Relaxed point defects in ZrNbBa2O6 (R-3)

Each is one defect in a periodic cell, named by the atoms that it adds and removes. Nearby atoms may have rearranged, and its site needn't be the most stable one. Unless it was free, the lattice is the bulk crystal's, which may come from another functional.

One Zr vacancy (Ba24Nb12O72Zr11), relaxed in r2SCAN:
119
Lattice="-8.9804 -5.1849 0 0 10.3697 0 11.9739 3.4566 -19.5424" pbc="T T T"
Zr 5.987 3.456 -19.54
Ba 3.004 1.644 -18.481
Ba 5.91 6.947 -18.479
Ba 9.046 12.148 -18.468
O 6.23 1.828 -18.208
O 4.454 4.059 -18.209
O 10.43 4.155 -18.206
O 7.275 4.482 -18.208
O 3.161 6.955 -18.208
O 9.267 7.024 -18.208
O 7.437 9.203 -18.209
O 4.37 9.628 -18.208
O 10.238 9.698 -18.209
Nb 2.994 8.641 -17.435
Nb 5.986 3.457 -16.887
Nb 8.981 8.641 -16.889
Ba 2.977 5.242 -16.095
Ba 9.038 5.171 -16.096
Ba 5.946 10.327 -16.096
O 2.859 -0.215 -15.813
O 1.751 7.766 -15.813
O 4.373 8.002 -15.814
O 4.683 2.444 -15.706
O 1.5 2.767 -15.705
O 7.514 2.833 -15.707
O 5.76 5.091 -15.706
O 7.632 7.69 -15.706
O 8.829 10.286 -15.707
Nb 2.994 8.641 -14.513
Nb 0 3.458 -14.41
Nb 5.986 3.457 -14.411
Ba 2.998 1.711 -13.672
Ba 0.011 6.927 -13.672
Ba 5.971 6.917 -13.672
O 1.5 -0.961 -13.423
O 3.077 6.964 -13.42
O 4.406 9.549 -13.419
O 0.12 1.755 -13.347
O 6.094 1.753 -13.34
O 4.455 4.212 -13.343
O 1.414 4.414 -13.344
O 7.407 4.405 -13.346
O 7.448 9.393 -13.343
Zr -0.002 0.005 -12.164
Zr 2.99 5.18 -12.161
Zr 5.992 10.369 -12.159
O -0.071 -1.724 -10.988
O 1.539 0.763 -10.971
O -1.429 0.934 -10.963
O 4.524 0.91 -10.978
Ba -0.002 3.456 -10.955
O 2.895 3.48 -10.958
Ba 5.988 3.456 -10.959
O -1.477 5.966 -10.952
O 4.523 5.981 -10.982
O 1.565 6.139 -10.965
Ba 2.994 8.643 -10.952
O 5.891 8.656 -10.962
Zr 2.989 1.724 -9.771
Zr 0.005 6.918 -9.771
Zr 5.987 6.913 -9.771
O -2.898 -0.014 -8.58
Ba 0 -0.001 -8.59
O 1.428 2.502 -8.577
O -1.53 2.66 -8.561
O 4.471 2.676 -8.59
Ba -2.995 5.185 -8.584
O 0.099 5.162 -8.585
Ba 2.995 5.185 -8.587
O -1.531 7.731 -8.565
O 4.423 7.708 -8.58
O 1.454 7.879 -8.571
O 3.064 10.365 -8.554
Zr -2.999 -1.728 -7.383
Zr 0.003 3.461 -7.382
Zr 2.996 8.636 -7.379
O -4.455 -0.751 -6.2
O -4.414 4.237 -6.196
O 1.58 4.228 -6.198
O -1.461 4.43 -6.2
O -3.101 6.888 -6.202
O 2.873 6.887 -6.195
O -1.413 -0.907 -6.124
O -0.083 1.677 -6.123
O 1.494 9.602 -6.119
Ba -2.977 1.724 -5.87
Ba 2.982 1.714 -5.87
Ba -0.005 6.93 -5.87
Nb -2.993 5.185 -5.131
Nb 2.993 5.183 -5.133
Nb 0 0.001 -5.029
O -5.836 -1.645 -3.835
O -4.638 0.951 -3.837
O -2.767 3.55 -3.836
O -4.521 5.809 -3.836
O 1.494 5.874 -3.837
O -1.69 6.198 -3.836
O -1.379 0.639 -3.728
O 1.242 0.876 -3.729
O 0.135 8.857 -3.729
Ba -2.952 -1.685 -3.446
Ba 0.016 3.4 -3.447
Ba -6.045 3.47 -3.447
Nb -5.987 0 -2.654
Nb -2.993 5.185 -2.656
Nb -0.001 0 -2.107
O -7.245 -1.057 -1.334
O -1.377 -0.987 -1.334
O -4.443 -0.562 -1.333
O -6.273 1.617 -1.334
O -0.167 1.686 -1.335
O -4.281 4.159 -1.334
O -7.437 4.487 -1.337
O -1.461 4.582 -1.334
O -3.237 6.813 -1.334
Ba -6.052 -3.506 -1.074
Ba -2.916 1.694 -1.064
Ba -0.011 6.998 -1.062
Zr -2.994 5.185 -0.002
